Relaxed crystal structures

CsTl4Bi3 (R-3m), relaxed in r2SCAN:
{"group": "R-3m", "cell": {"a": 7, "c": 42.873}, "sites": [["Cs", "6c", 0, 0, 0.1464], ["Tl", "6c", 0, 0, 0.2988], ["Bi", "18h", 0.5108, 0.4892, 0.0993], ["Tl", "18h", 0.5019, 0.4981, 0.2943]]}

CsIn6Sn (R-3m), relaxed in r2SCAN:
{"group": "R-3m", "cell": {"a": 7.73, "c": 31.574}, "sites": [["Cs", "6c", 0, 0, 0.1976], ["Sn", "6c", 0, 0, 0.454], ["In", "18h", 0.1307, 0.8693, 0.6856], ["In", "18h", 0.1364, 0.8636, 0.0778]]}

RbPb4Bi3 (R-3m), relaxed in r2SCAN:
{"group": "R-3m", "cell": {"a": 6.983, "c": 41.088}, "sites": [["Rb", "6c", 0, 0, 0.1438], ["Pb", "6c", 0, 0, 0.315], ["Bi", "18h", 0.508, 0.492, 0.1039], ["Pb", "18h", 0.5027, 0.4973, 0.29]]}

CsCdIn6 (R-3m), relaxed in r2SCAN:
{"group": "R-3m", "cell": {"a": 7.611, "c": 31.64}, "sites": [["Cs", "6c", 0, 0, 0.1967], ["Cd", "6c", 0, 0, 0.4549], ["In", "18h", 0.1327, 0.8673, 0.6865], ["In", "18h", 0.137, 0.863, 0.0805]]}

Cs3K4I (R-3m), relaxed in r2SCAN:
{"group": "R-3m", "cell": {"a": 9.851, "c": 52.838}, "sites": [["I", "6c", 0, 0, 0.1666], ["K", "6c", 0, 0, 0.2994], ["Cs", "18h", 0.4997, 0.5003, 0.4493], ["K", "18h", 0.499, 0.501, 0.2963]]}

CsSrBi6 (R-3m), relaxed in r2SCAN:
{"group": "R-3m", "cell": {"a": 7.127, "c": 41.986}, "sites": [["Cs", "6c", 0, 0, 0.1421], ["Sr", "6c", 0, 0, 0.3055], ["Bi", "18h", 0.5177, 0.4823, 0.0997], ["Bi", "18h", 0.5134, 0.4866, 0.2943]]}

CsBaBi6 (R-3m), relaxed in r2SCAN:
{"group": "R-3m", "cell": {"a": 7.209, "c": 42.313}, "sites": [["Cs", "6c", 0, 0, 0.1406], ["Ba", "6c", 0, 0, 0.3063], ["Bi", "18h", 0.5199, 0.4801, 0.1017], ["Bi", "18h", 0.5177, 0.4823, 0.2907]]}

CsPb7 (R-3m), relaxed in PBEsol:
{"group": "R-3m", "cell": {"a": 6.919, "c": 41.173}, "sites": [["Cs", "6c", 0, 0, 0.1447], ["Pb", "6c", 0, 0, 0.2988], ["Pb", "18h", 0.5016, 0.4984, 0.0998], ["Pb", "18h", 0.4999, 0.5001, 0.296]]}
